Relaxed structures from a DFT study of one Ne atom in borophosphosilicate glass with three B and two P to 14 Si (modelled as Si28B6P4O75)

They can include metastable forms, forms that only their symmetry keeps from distorting, and reference structures, such as a clean host or a free molecule. Many lattices were held, and may come from another functional. Learned potentials proposed many of the starting structures, and made any amorphous part.

A cell of the film with one added Ne (6 B, 1 Ne, 75 O, 4 P and 28 Si atoms), relaxed in r2SCAN+rVV10:
114
Lattice="11.6022 -0.2262 0.2442 -0.2275 11.764 -0.137 0.246 -0.1383 11.7051" pbc="T T T"
O 1.483 8.854 -0.023
Si 5.846 8.526 0.093
O 10.722 0.452 0.336
O 8.351 1.547 0.296
O 4.834 9.76 0.319
O 9.831 3.635 0.625
O 5.223 7.102 0.564
O 8.282 10.819 0.749
O 2.532 3.327 0.854
Si 10.233 5.163 0.938
O 7.203 8.732 0.944
Si 9.275 0.465 1.055
O 0.164 5.484 1.206
O 4.804 0.561 1.293
P 1.923 9.123 1.435
O 2.6 10.54 1.437
Si 4.24 10.763 1.425
B 7.907 9.755 1.509
O 4.391 4.83 1.675
O 6.915 5.549 1.847
Si 5.38 6.109 1.839
P 3.037 4.103 1.973
O 2.773 8.07 1.99
O 9.284 5.792 2.07
O 0.561 9.299 2.192
B 0.914 5.867 2.281
B 8.012 6.161 2.39
Ne 1.149 0.995 2.496
O 9.466 0.869 2.625
O 2.115 5.243 2.555
O 8.253 9.71 2.822
O 4.965 10.392 2.812
O 0.477 6.811 3.165
O 5.071 6.825 3.232
O 3.324 3.25 3.254
O 7.846 7.157 3.299
Si 0.107 8.35 3.477
O 10.142 8.269 3.915
Si 8.565 8.503 3.85
O 7.459 0.926 4.041
P 9.023 0.796 4.121
Si 4.554 10.26 4.364
O 2.956 10.441 4.42
O 5.286 2.243 4.65
O 9.443 2.2 4.711
Si 3.775 2.794 4.745
Si 4.942 7.219 4.776
O 0.838 8.919 4.771
O 9.323 11.447 4.761
O 4.972 8.825 4.947
Si 6.277 1.081 5.168
O 0.294 1.93 5.202
O 5.297 11.428 5.2
O 2.862 1.584 5.293
O 3.54 6.623 5.31
O 7.91 8.715 5.308
O 1.292 5.064 5.45
Si 1.801 9.99 5.462
O 6.207 6.677 5.659
O 3.669 4.054 5.757
Si 10.54 2.435 5.907
O 1.068 11.355 5.926
Si 1.473 1.193 6.027
O 10.676 4.046 5.993
Si 2.784 5.394 6.013
B 11.598 5.034 6.058
Si 7.424 7.543 6.311
O 11.226 6.288 6.502
O 6.922 1.528 6.576
O 8.731 6.562 6.611
O 2.517 9.203 6.67
O 10.089 1.894 7.347
P 10.079 7.031 7.283
O 10.3 8.465 7.336
O 1.397 1.794 7.524
O 2.627 5.75 7.571
O 6.936 8.144 7.713
Si 6.849 1.278 8.169
Si 3.04 9.366 8.169
O 4.475 8.692 8.382
O 5.691 0.205 8.498
O 3.076 10.948 8.493
O 8.242 0.684 8.71
O 10.044 6.319 8.694
Si 9.727 1.307 8.8
Si 5.8 7.887 8.819
O 3.601 1.787 8.889
Si 2.038 2.216 8.947
O 6.512 2.661 8.943
O 5.499 6.304 8.984
O 1.922 3.79 9.145
Si 2.188 5.368 9.078
O 1.966 8.684 9.148
Si 4.25 0.34 9.201
O 10.718 0.164 9.367
O 0.817 6.077 9.499
B 4.731 5.542 9.82
O 9.762 2.531 9.878
O 3.402 5.832 10.03
Si 10.987 6.511 10.019
O 1.264 1.474 10.152
O 6.393 8.391 10.225
Si 0.956 9.13 10.307
O 0.646 10.685 10.314
Si 6.269 3.223 10.449
O 5.253 4.449 10.419
O 11.194 8.063 10.414
Si 11.742 0.117 10.628
O 4.362 0.185 10.803
O 7.703 3.68 11.056
Si 9.037 2.808 11.306
O 10.25 5.812 11.252
O 5.661 2.097 11.431
B 5.012 0.955 11.734

A cell of the film with one added Ne (6 B, 1 Ne, 75 O, 4 P and 28 Si atoms), relaxed in r2SCAN+rVV10:
114
Lattice="11.6022 -0.2262 0.2442 -0.2275 11.764 -0.137 0.246 -0.1383 11.7051" pbc="T T T"
O 1.084 9.836 -0.031
Si 5.804 8.453 0.161
O 4.786 9.658 0.468
O 5.213 7.011 0.621
O 9.748 3.615 0.726
O 2.539 3.452 0.766
O 8.13 10.787 0.758
Si 9.244 0.372 0.934
Si 10.234 5.139 0.963
O 7.172 8.652 1.008
O 2.305 7.94 1.184
O 4.783 0.47 1.332
O 0.149 5.45 1.264
P 1.691 9.267 1.272
B 7.866 9.703 1.539
Si 4.244 10.687 1.567
O 2.631 10.432 1.737
O 4.441 4.756 1.85
Si 5.391 6.071 1.933
P 3.015 4.112 1.967
O 6.926 5.531 1.968
O 9.289 5.895 2.02
O 0.468 9.335 2.239
B 0.936 5.906 2.283
B 8.03 6.186 2.442
O 9.475 0.832 2.494
O 2.149 5.294 2.552
O 8.303 9.67 2.827
O 5.002 10.37 2.947
O 3.143 3.142 3.195
O 0.516 6.848 3.182
O 5.04 6.893 3.272
O 7.873 7.148 3.386
Si 0.113 8.37 3.524
Si 8.589 8.505 3.915
P 9.072 0.814 4.011
O 7.507 0.977 4.002
O 10.158 8.254 4.049
O 5.23 2.138 4.439
O 9.526 2.227 4.544
Si 4.647 10.264 4.519
Si 3.745 2.73 4.649
O 3.064 10.452 4.687
O 9.372 11.477 4.668
Si 5.007 7.217 4.85
O 0.913 8.953 4.767
Si 6.303 1.134 5.106
O 5.056 8.816 5.079
O 2.857 1.57 5.327
O 0.298 1.932 5.254
O 5.455 11.438 5.275
O 1.395 5.094 5.435
O 3.622 6.631 5.43
O 7.918 8.737 5.369
O 3.775 4.033 5.606
O 10.753 4.164 5.639
Si 1.811 9.982 5.597
B 0.085 5.32 5.702
O 6.287 6.64 5.682
Si 10.567 2.562 5.764
Si 2.889 5.329 6.02
O 1.069 11.36 6.018
Si 1.474 1.201 6.087
Si 7.481 7.525 6.356
O 6.81 1.767 6.505
O 11.319 6.286 6.535
O 8.822 6.576 6.59
O 2.353 9.102 6.835
O 10.023 2.284 7.251
P 10.158 7.03 7.291
O 10.397 8.462 7.365
O 1.441 1.846 7.568
O 2.767 5.48 7.606
O 6.992 8.034 7.798
Si 6.777 1.459 8.096
O 4.488 8.522 8.324
Si 3.067 9.261 8.258
O 5.731 0.274 8.416
O 3.202 10.852 8.49
O 8.22 0.961 8.579
Si 9.672 1.642 8.684
O 10.069 6.316 8.694
Si 5.817 7.788 8.871
O 3.609 1.698 8.99
Si 2.057 2.148 9.036
O 6.38 2.763 8.973
Si 2.238 5.264 9.116
O 5.564 6.206 9.112
Si 4.331 0.271 9.206
O 10.656 0.475 9.152
O 1.957 3.705 9.353
O 0.85 6.017 9.354
O 2.107 8.646 9.398
Ne 8.834 9.806 9.622
O 0.307 10.602 9.554
O 9.712 2.783 9.849
B 4.72 5.506 9.935
Si 11.047 6.425 10.004
O 3.398 5.854 10.061
O 1.256 1.322 10.172
Si 0.844 9.249 10.187
O 6.311 8.378 10.285
Si 11.616 0.064 10.374
Si 6.194 3.202 10.531
O 11.268 7.939 10.505
O 5.155 4.41 10.595
O 4.522 0.028 10.79
O 7.623 3.663 11.142
O 10.323 5.668 11.207
Si 9.004 2.85 11.315
O 5.648 2.015 11.478
O 10.886 0.032 11.835
B 5.06 0.833 11.76
O 8.647 1.358 11.851

A cell of the film with one added Ne (6 B, 1 Ne, 75 O, 4 P and 28 Si atoms), relaxed in r2SCAN+rVV10:
114
Lattice="11.6022 -0.2262 0.2442 -0.2275 11.764 -0.137 0.246 -0.1383 11.7051" pbc="T T T"
O 1.484 8.856 -0.018
Si 5.835 8.527 0.099
O 10.724 0.445 0.337
O 8.356 1.542 0.295
O 4.822 9.759 0.326
O 9.835 3.632 0.626
O 5.213 7.102 0.57
O 8.281 10.812 0.747
O 2.531 3.328 0.86
Si 10.233 5.16 0.941
O 7.193 8.731 0.95
Si 9.277 0.458 1.054
O 0.164 5.483 1.21
O 4.802 0.563 1.294
P 1.92 9.127 1.441
O 2.592 10.548 1.446
Si 4.233 10.767 1.43
B 7.904 9.751 1.51
O 4.391 4.828 1.684
O 6.914 5.552 1.844
Si 5.379 6.109 1.845
P 3.036 4.102 1.98
O 2.772 8.079 2
O 9.283 5.789 2.072
O 0.554 9.297 2.195
B 0.913 5.867 2.286
B 8.011 6.16 2.392
O 9.467 0.857 2.625
O 2.115 5.244 2.561
O 8.255 9.706 2.822
O 4.962 10.398 2.816
O 0.476 6.81 3.171
O 5.074 6.823 3.24
O 3.32 3.248 3.261
O 7.846 7.153 3.303
Si 0.105 8.349 3.481
O 10.14 8.266 3.922
Si 8.563 8.5 3.853
O 7.462 0.927 4.042
P 9.025 0.785 4.121
Si 4.553 10.264 4.368
O 2.955 10.445 4.428
O 5.288 2.242 4.649
O 9.455 2.185 4.708
Ne 7.569 4.309 4.676
Si 3.778 2.794 4.75
Si 4.938 7.221 4.781
O 0.837 8.921 4.773
O 9.318 11.432 4.761
O 4.969 8.828 4.948
Si 6.28 1.082 5.169
O 0.304 1.926 5.2
O 5.3 11.43 5.204
O 2.87 1.583 5.305
O 3.535 6.625 5.312
O 7.907 8.715 5.311
O 1.293 5.059 5.455
Si 1.801 9.99 5.468
O 6.199 6.685 5.673
O 3.675 4.056 5.76
Si 10.548 2.428 5.904
O 1.07 11.354 5.936
Si 1.479 1.192 6.034
O 10.677 4.04 5.987
Si 2.784 5.393 6.016
B 11.598 5.029 6.057
Si 7.423 7.546 6.318
O 11.222 6.282 6.502
O 6.925 1.533 6.576
O 8.728 6.56 6.614
O 2.514 9.2 6.674
O 10.095 1.89 7.346
P 10.078 7.027 7.284
O 10.302 8.461 7.337
O 1.398 1.796 7.529
O 2.63 5.747 7.574
O 6.943 8.147 7.723
Si 6.851 1.279 8.168
Si 3.042 9.364 8.171
O 4.478 8.69 8.379
O 5.694 0.206 8.495
O 3.079 10.947 8.493
O 8.245 0.684 8.709
O 10.046 6.317 8.695
Si 9.731 1.305 8.799
Si 5.802 7.888 8.822
O 3.603 1.786 8.892
O 6.515 2.661 8.944
Si 2.041 2.215 8.952
O 5.503 6.304 8.987
Si 2.191 5.367 9.082
Si 4.254 0.339 9.201
O 1.925 3.789 9.152
O 1.972 8.681 9.154
O 10.72 0.161 9.366
O 0.819 6.075 9.5
B 4.735 5.542 9.822
O 9.767 2.529 9.878
O 3.406 5.832 10.032
Si 10.989 6.509 10.021
O 1.266 1.471 10.155
O 6.385 8.393 10.232
Si 0.96 9.127 10.31
O 0.649 10.682 10.311
O 5.257 4.449 10.421
O 11.197 8.06 10.415
Si 6.273 3.222 10.451
Si 11.744 0.113 10.628
O 4.369 0.182 10.802
O 7.707 3.676 11.057
Si 9.041 2.804 11.307
O 10.252 5.81 11.254
O 5.663 2.097 11.432
B 5.015 0.954 11.734

A cell of the film with one added Ne (6 B, 1 Ne, 75 O, 4 P and 28 Si atoms), relaxed in r2SCAN+rVV10:
114
Lattice="11.6022 -0.2262 0.2442 -0.2275 11.764 -0.137 0.246 -0.1383 11.7051" pbc="T T T"
O 1.484 8.858 -0.018
Si 5.846 8.525 0.095
O 10.721 0.455 0.345
O 8.35 1.545 0.299
O 4.836 9.759 0.325
O 9.831 3.634 0.628
O 5.224 7.099 0.563
O 8.282 10.812 0.745
O 2.565 3.331 0.829
Si 10.238 5.163 0.931
O 7.204 8.726 0.948
Si 9.271 0.461 1.057
O 0.173 5.489 1.188
O 4.81 0.561 1.297
P 1.927 9.127 1.44
O 2.601 10.546 1.443
Si 4.243 10.764 1.431
B 7.913 9.748 1.508
O 4.409 4.825 1.69
O 6.927 5.553 1.842
Si 5.391 6.11 1.84
P 3.05 4.098 1.962
O 2.78 8.076 1.993
O 9.296 5.798 2.066
O 0.565 9.298 2.2
B 0.922 5.864 2.267
Ne 0.174 2.747 2.431
B 8.023 6.163 2.389
O 2.123 5.237 2.538
O 9.45 0.855 2.63
O 8.268 9.704 2.819
O 4.967 10.393 2.818
O 3.315 3.235 3.242
O 0.484 6.803 3.155
O 5.084 6.832 3.23
O 7.856 7.152 3.304
Si 0.114 8.34 3.479
O 10.15 8.262 3.923
Si 8.573 8.499 3.853
O 7.451 0.915 4.05
P 9.014 0.785 4.127
Si 4.552 10.257 4.369
O 2.954 10.433 4.421
O 5.279 2.236 4.647
O 9.436 2.188 4.715
Si 3.767 2.786 4.736
Si 4.944 7.217 4.774
O 0.847 8.901 4.776
O 9.316 11.436 4.767
O 4.972 8.822 4.952
Si 6.269 1.077 5.174
O 0.288 1.913 5.207
O 5.288 11.425 5.211
O 2.855 1.576 5.288
O 3.541 6.617 5.3
O 7.911 8.715 5.307
O 1.29 5.061 5.439
Si 1.803 9.979 5.466
O 3.663 4.047 5.744
O 6.207 6.675 5.661
Si 10.537 2.425 5.908
O 1.067 11.342 5.929
Si 1.471 1.181 6.029
O 10.677 4.037 5.987
Si 2.781 5.389 6.002
B 11.596 5.027 6.051
Si 7.424 7.543 6.311
O 11.222 6.28 6.496
O 6.912 1.529 6.58
O 8.73 6.562 6.61
O 2.523 9.2 6.675
P 10.081 7.029 7.278
O 10.306 8.463 7.328
O 10.087 1.893 7.352
O 1.399 1.78 7.527
O 2.627 5.744 7.561
O 6.935 8.146 7.713
Si 6.845 1.279 8.174
Si 3.041 9.368 8.175
O 4.477 8.696 8.392
O 5.689 0.206 8.507
O 3.074 10.951 8.498
O 8.239 0.683 8.712
O 10.045 6.322 8.69
Si 9.725 1.306 8.804
Si 5.802 7.889 8.822
O 3.6 1.79 8.896
Si 2.035 2.213 8.948
O 6.512 2.663 8.947
O 5.5 6.306 8.986
O 1.912 3.788 9.136
Si 2.187 5.365 9.069
Si 4.248 0.342 9.209
O 1.965 8.687 9.153
O 10.714 0.163 9.375
O 0.819 6.08 9.489
B 4.732 5.541 9.819
O 9.76 2.531 9.882
O 3.401 5.827 10.022
Si 10.989 6.511 10.014
O 1.261 1.475 10.156
O 6.397 8.392 10.228
Si 0.955 9.131 10.313
O 0.642 10.685 10.32
O 5.255 4.452 10.422
O 11.195 8.061 10.418
Si 6.27 3.224 10.454
Si 11.739 0.118 10.635
O 4.359 0.186 10.81
O 7.703 3.68 11.061
O 10.25 5.805 11.242
Si 9.036 2.807 11.31
O 5.663 2.097 11.434
B 5.014 0.955 11.739

A cell of the film with one added Ne (6 B, 1 Ne, 75 O, 4 P and 28 Si atoms), relaxed in r2SCAN+rVV10:
114
Lattice="11.6022 -0.2262 0.2442 -0.2275 11.764 -0.137 0.246 -0.1383 11.7051" pbc="T T T"
Si 5.816 8.542 0.113
O 1.317 8.89 0.063
O 10.711 0.376 0.328
O 8.393 1.574 0.283
O 4.792 9.769 0.316
O 9.881 3.669 0.587
O 5.2 7.11 0.569
O 2.523 3.391 0.848
O 8.209 10.853 0.789
Si 10.254 5.2 0.921
O 7.144 8.762 1.004
Si 9.27 0.466 1.054
Ne 10.018 8.424 1.06
O 0.178 5.539 1.206
O 4.819 0.573 1.3
O 2.575 10.586 1.421
Si 4.219 10.781 1.425
P 1.885 9.175 1.474
B 7.848 9.79 1.559
O 4.395 4.846 1.729
O 6.914 5.579 1.853
Si 5.379 6.134 1.855
P 3.023 4.137 1.988
O 2.759 8.114 1.975
O 9.283 5.795 2.052
B 0.916 5.916 2.291
O 0.589 9.388 2.321
B 8.021 6.179 2.391
O 9.483 0.884 2.618
O 2.112 5.285 2.576
O 4.926 10.396 2.817
O 8.216 9.741 2.866
O 0.469 6.855 3.176
O 5.085 6.874 3.238
O 3.275 3.253 3.257
O 7.875 7.169 3.309
Si 0.105 8.383 3.545
Si 8.559 8.526 3.877
O 7.473 0.943 4.035
O 10.139 8.316 3.959
P 9.037 0.811 4.114
Si 4.549 10.271 4.379
O 2.951 10.424 4.473
O 5.285 2.251 4.603
O 9.463 2.215 4.698
Si 3.776 2.801 4.736
Si 4.95 7.242 4.788
O 9.336 11.465 4.759
O 0.831 8.9 4.863
O 4.987 8.846 4.972
Si 6.281 1.105 5.149
O 0.316 1.924 5.193
O 5.303 11.451 5.189
O 2.881 1.591 5.315
O 3.547 6.641 5.311
O 7.899 8.719 5.334
O 1.321 5.063 5.462
Si 1.803 9.981 5.527
O 3.703 4.066 5.743
O 6.205 6.683 5.675
B 0.022 5.261 5.809
Si 10.563 2.436 5.892
Si 1.486 1.197 6.041
O 10.704 4.046 5.984
Si 2.813 5.399 6.017
O 1.08 11.36 5.968
Si 7.438 7.527 6.323
O 11.244 6.29 6.483
O 6.909 1.578 6.558
O 8.745 6.532 6.572
O 2.501 9.193 6.743
O 10.104 1.895 7.328
P 10.082 7.012 7.259
O 10.279 8.449 7.322
O 1.396 1.808 7.533
O 2.678 5.74 7.58
O 7 8.097 7.754
Si 6.846 1.326 8.153
Si 3.097 9.372 8.213
O 4.551 8.722 8.354
O 5.694 0.251 8.479
O 3.108 10.96 8.506
O 8.238 0.726 8.691
O 10.048 6.288 8.664
Si 9.733 1.322 8.782
Si 5.84 7.889 8.842
O 3.589 1.802 8.916
O 6.511 2.702 8.942
Si 2.025 2.225 8.962
O 5.504 6.317 9.024
Si 2.208 5.368 9.08
Si 4.266 0.365 9.208
O 1.913 3.798 9.155
O 2.109 8.677 9.272
O 10.7 0.163 9.355
O 0.834 6.088 9.465
O 9.789 2.55 9.854
B 4.74 5.55 9.859
Si 11.004 6.521 9.973
O 3.407 5.823 10.054
O 1.231 1.491 10.161
O 0.676 10.696 10.238
O 11.224 8.089 10.275
O 6.409 8.407 10.254
Si 0.973 9.14 10.302
Si 6.296 3.245 10.462
O 5.273 4.467 10.467
Si 11.731 0.106 10.61
O 4.404 0.205 10.806
O 7.738 3.702 11.046
O 10.282 5.869 11.242
Si 9.076 2.832 11.287
O 5.708 2.108 11.445
B 5.05 0.968 11.742

A cell of the film with one added Ne (6 B, 1 Ne, 75 O, 4 P and 28 Si atoms), relaxed in r2SCAN+rVV10:
114
Lattice="11.586 -0.1033 0.2494 -0.1051 11.793 0.2544 0.2481 0.2535 11.7058" pbc="T T T"
O 8.391 1.16 0.44
Si 7.294 2.365 0.422
O -0.026 9.661 0.438
Si 1.85 6.982 0.733
O 2.149 8.606 0.802
O 0.271 6.727 0.9
O 1.88 11.086 0.864
O 5.903 1.754 1.015
O 9.562 7.98 1.052
Si 5.418 10.315 1.208
O 7.776 3.599 1.324
O 7.012 10.641 1.261
B 5.946 7.665 1.357
O 5.184 8.777 1.628
O 0.076 0.922 1.664
O 9.576 5.431 1.804
Si 10.388 6.794 1.793
Si 1.442 0.107 1.924
O 2.711 6.269 1.905
O 2.579 1.177 2.261
Si 8.941 4.055 2.347
O 4.759 11.332 2.287
Si 5.525 0.991 2.392
O 10.02 2.853 2.397
O 6.152 6.792 2.385
O 9.348 0.26 2.941
Si 10.513 1.402 2.888
O 6.831 0.856 3.303
B 3.177 1.761 3.327
O 4.533 1.88 3.309
O 10.65 7.326 3.336
O 1.095 10.84 3.366
Si 2.724 6.261 3.53
O 8.269 4.308 3.789
Si 5.698 7.069 3.934
Si 8.118 0.222 3.994
O 1.402 7.155 3.953
O 4.086 6.918 4.076
O 2.55 4.815 4.182
O 11.001 1.569 4.448
O 2.484 2.249 4.387
P 11.483 6.584 4.439
O 6.069 8.553 4.41
O 11.281 5.142 4.47
B 1.488 10.56 4.638
O 6.518 6.032 4.841
O 7.733 10.516 4.764
Si 7.545 4.823 5.126
O 2.737 10.914 5.06
O 8.527 1.174 5.245
Si 2.809 3.606 5.213
Si 6.513 9.701 5.436
O 0.58 9.934 5.442
Si 10.001 1.624 5.726
O 4.344 3.738 5.695
O 11.105 7.367 5.72
O 5.285 10.736 5.673
O 6.715 3.603 5.771
B 5.497 3.162 6.169
O 8.672 5.29 6.213
Si 0.299 8.622 6.321
Si 3.791 10.767 6.289
O 9.987 3.041 6.459
O 1.81 3.583 6.489
O 10.49 0.514 6.826
O 6.986 9.029 6.829
O 1.68 8.01 6.854
O 3.706 0.22 7.027
O 5.471 2.13 7.054
O 3.59 9.4 7.109
Si 9.442 4.321 7.266
B 2.774 8.426 7.566
O 10.864 8.841 7.744
O 0.881 1.38 7.777
Si 4.358 1.379 7.949
Si 1.707 2.788 7.895
O 10.764 5.02 7.955
P 11.004 0.774 8.288
O 3.167 2.371 8.416
O 8.389 3.934 8.414
Si 7.243 9.341 8.388
O 8.693 10.045 8.58
O 3.098 7.788 8.714
O 0.879 3.708 8.939
O 5.83 4.456 8.922
O 1.051 6.136 8.9
Si 10.235 9.722 8.909
O 6.055 10.306 8.907
O 3.565 5.235 9.026
O 10.187 1.634 9.132
O 11.087 11.11 9.065
O 5.084 0.813 9.264
P 11.567 4.891 9.306
B 4.895 5.361 9.339
O 7.256 7.987 9.255
Si 2.559 6.458 9.439
Si 7.342 4.277 9.568
O 5.252 6.459 10.092
Si 5.862 11.396 10.087
O 7.707 5.668 10.334
O 10.409 8.899 10.288
O 2.012 10.137 10.324
Si 6.766 6.978 10.407
O 10.771 4.943 10.518
O 7.358 11.832 10.539
O 7.245 3.082 10.626
O 2.55 6.638 11.031
Ne 3.791 3.213 11.311
O 5.123 10.794 11.404
P 1.727 10.074 11.747
O 6.745 7.722 11.831
Si 10.342 9.43 11.808
O 9.524 10.803 11.8
Si 8.206 11.704 11.915

A cell of the film with one added Ne (6 B, 1 Ne, 75 O, 4 P and 28 Si atoms), relaxed in r2SCAN+rVV10:
114
Lattice="11.586 -0.1033 0.2494 -0.1051 11.793 0.2544 0.2481 0.2535 11.7058" pbc="T T T"
O 8.385 1.157 0.437
Si 7.291 2.363 0.417
O -0.023 9.66 0.433
Si 1.852 6.983 0.728
Ne 1.108 3.744 0.806
O 2.152 8.606 0.8
O 0.273 6.73 0.892
O 1.882 11.085 0.859
O 5.895 1.757 1.009
O 9.563 7.978 1.047
Si 5.418 10.31 1.198
O 7.775 3.598 1.318
B 5.948 7.661 1.348
O 7.013 10.635 1.252
O 5.184 8.772 1.618
O 0.075 0.914 1.655
O 9.581 5.425 1.794
Si 10.39 6.791 1.786
Si 1.441 0.101 1.92
O 2.715 6.268 1.898
O 2.575 1.173 2.263
Si 8.943 4.051 2.338
O 4.758 11.328 2.276
Si 5.523 0.987 2.384
O 10.017 2.845 2.385
O 6.154 6.788 2.377
O 9.348 0.253 2.932
Si 10.512 1.396 2.879
O 6.832 0.852 3.289
B 3.177 1.753 3.329
O 4.532 1.87 3.308
O 10.651 7.319 3.33
O 1.092 10.831 3.36
Si 2.725 6.255 3.522
O 8.274 4.305 3.782
O 1.403 7.148 3.946
Si 5.7 7.064 3.926
Si 8.118 0.217 3.984
O 4.088 6.91 4.071
O 2.55 4.807 4.171
O 11.001 1.566 4.438
O 2.487 2.243 4.391
P 11.484 6.575 4.431
O 6.068 8.549 4.402
O 11.283 5.133 4.459
B 1.487 10.55 4.631
O 6.523 6.029 4.833
O 7.732 10.513 4.755
Si 7.549 4.82 5.119
O 2.736 10.904 5.053
O 8.527 1.17 5.234
Si 2.812 3.605 5.208
Si 6.513 9.696 5.428
O 0.58 9.923 5.436
Si 10.001 1.62 5.716
O 4.347 3.742 5.687
O 11.107 7.354 5.715
O 5.285 10.731 5.665
O 6.718 3.599 5.763
B 5.498 3.16 6.159
O 8.676 5.285 6.207
Si 0.301 8.611 6.314
Si 3.791 10.759 6.282
O 9.989 3.035 6.451
O 1.815 3.585 6.487
O 10.49 0.509 6.815
O 1.684 7.999 6.844
O 6.989 9.024 6.819
O 3.705 0.211 7.02
O 5.468 2.124 7.04
O 3.593 9.391 7.1
Si 9.446 4.315 7.26
B 2.779 8.414 7.556
O 10.869 8.827 7.74
O 0.883 1.377 7.762
Si 4.36 1.372 7.939
Si 1.71 2.783 7.889
O 10.768 5.012 7.95
P 11.007 0.767 8.277
O 3.168 2.363 8.411
O 8.394 3.928 8.408
Si 7.249 9.335 8.379
O 8.699 10.039 8.569
O 3.105 7.774 8.701
O 0.881 3.699 8.937
O 5.835 4.454 8.914
O 1.056 6.127 8.896
Si 10.24 9.715 8.901
O 6.06 10.299 8.899
O 3.568 5.222 9.034
O 11.094 11.102 9.05
O 10.191 1.624 9.124
O 7.263 7.981 9.246
O 5.091 0.807 9.251
P 11.57 4.883 9.301
B 4.9 5.354 9.337
Si 2.563 6.45 9.435
Si 7.347 4.273 9.561
O 5.258 6.456 10.085
Si 5.867 11.39 10.077
O 7.712 5.663 10.328
O 10.41 8.898 10.284
O 2.015 10.133 10.319
Si 6.772 6.974 10.399
O 10.773 4.936 10.513
O 7.362 11.826 10.53
O 7.248 3.079 10.619
O 2.552 6.643 11.025
O 5.126 10.79 11.393
P 1.73 10.072 11.742
O 6.75 7.719 11.823
Si 10.344 9.428 11.804
O 9.527 10.803 11.796
Si 8.207 11.7 11.908

A cell of the film with one added Ne (6 B, 1 Ne, 75 O, 4 P and 28 Si atoms), relaxed in r2SCAN+rVV10:
114
Lattice="11.586 -0.1033 0.2494 -0.1051 11.793 0.2544 0.2481 0.2535 11.7058" pbc="T T T"
O 8.393 1.155 0.443
Si 7.297 2.36 0.422
O -0.022 9.658 0.439
Ne 4.64 4.393 0.667
Si 1.852 6.981 0.733
O 2.152 8.604 0.802
O 0.272 6.725 0.892
O 1.884 11.083 0.868
O 5.904 1.746 1.012
O 9.563 7.976 1.048
Si 5.42 10.311 1.206
O 7.778 3.594 1.324
O 7.015 10.634 1.26
B 5.938 7.658 1.352
O 5.181 8.773 1.627
O 0.08 0.919 1.664
O 9.578 5.428 1.8
Si 10.391 6.791 1.788
Si 1.446 0.104 1.927
O 2.709 6.269 1.907
O 2.582 1.175 2.265
Si 8.944 4.052 2.344
O 4.762 11.327 2.286
Si 5.529 0.986 2.391
O 10.023 2.849 2.392
O 6.151 6.788 2.381
O 9.352 0.257 2.94
Si 10.516 1.4 2.886
O 6.835 0.852 3.3
B 3.183 1.758 3.33
O 4.538 1.877 3.308
O 10.654 7.323 3.33
O 1.097 10.837 3.369
Si 2.724 6.259 3.53
O 8.274 4.303 3.787
Si 5.7 7.065 3.932
Si 8.122 0.217 3.993
O 1.403 7.152 3.956
O 4.088 6.915 4.076
O 2.553 4.811 4.179
O 11.003 1.57 4.446
O 2.493 2.246 4.392
P 11.483 6.581 4.436
O 6.072 8.547 4.412
O 11.281 5.14 4.467
B 1.492 10.555 4.64
O 6.52 6.026 4.836
O 7.736 10.511 4.761
Si 7.55 4.819 5.124
O 2.743 10.906 5.061
O 8.531 1.167 5.244
Si 2.816 3.606 5.213
Si 6.518 9.695 5.437
O 0.584 9.931 5.445
Si 10.004 1.622 5.724
O 4.352 3.742 5.692
O 11.102 7.365 5.716
O 5.29 10.729 5.677
O 6.722 3.598 5.77
B 5.501 3.158 6.164
O 8.675 5.288 6.212
Si 0.301 8.616 6.318
Si 3.795 10.758 6.291
O 9.986 3.037 6.459
O 1.82 3.587 6.492
O 10.497 0.513 6.822
O 1.683 8 6.845
O 6.997 9.026 6.829
O 3.708 0.21 7.031
O 5.47 2.122 7.044
O 3.593 9.39 7.108
Si 9.443 4.318 7.267
B 2.773 8.417 7.563
O 10.87 8.832 7.745
O 0.89 1.381 7.769
Si 4.363 1.373 7.946
Si 1.715 2.788 7.895
O 10.765 5.015 7.957
P 11.015 0.772 8.284
O 3.174 2.367 8.418
O 8.387 3.932 8.413
Si 7.262 9.345 8.386
O 8.707 10.059 8.57
O 3.09 7.783 8.714
O 0.883 3.704 8.939
O 5.825 4.444 8.927
O 1.047 6.133 8.91
Si 10.245 9.724 8.906
O 6.065 10.3 8.907
O 3.561 5.227 9.032
O 10.198 1.628 9.131
O 11.104 11.107 9.057
O 5.094 0.808 9.259
P 11.566 4.884 9.309
B 4.896 5.363 9.322
O 7.299 7.997 9.262
Si 2.558 6.453 9.441
Si 7.339 4.27 9.568
O 5.26 6.488 10.029
Si 5.869 11.392 10.085
O 7.698 5.662 10.335
O 10.413 8.902 10.286
O 2.015 10.138 10.325
Si 6.77 6.982 10.391
O 10.767 4.928 10.519
O 7.364 11.828 10.539
O 7.251 3.075 10.625
O 2.56 6.635 11.034
O 5.128 10.791 11.401
P 1.73 10.073 11.748
O 6.726 7.711 11.823
Si 10.345 9.428 11.807
O 9.529 10.802 11.802
Si 8.209 11.7 11.916
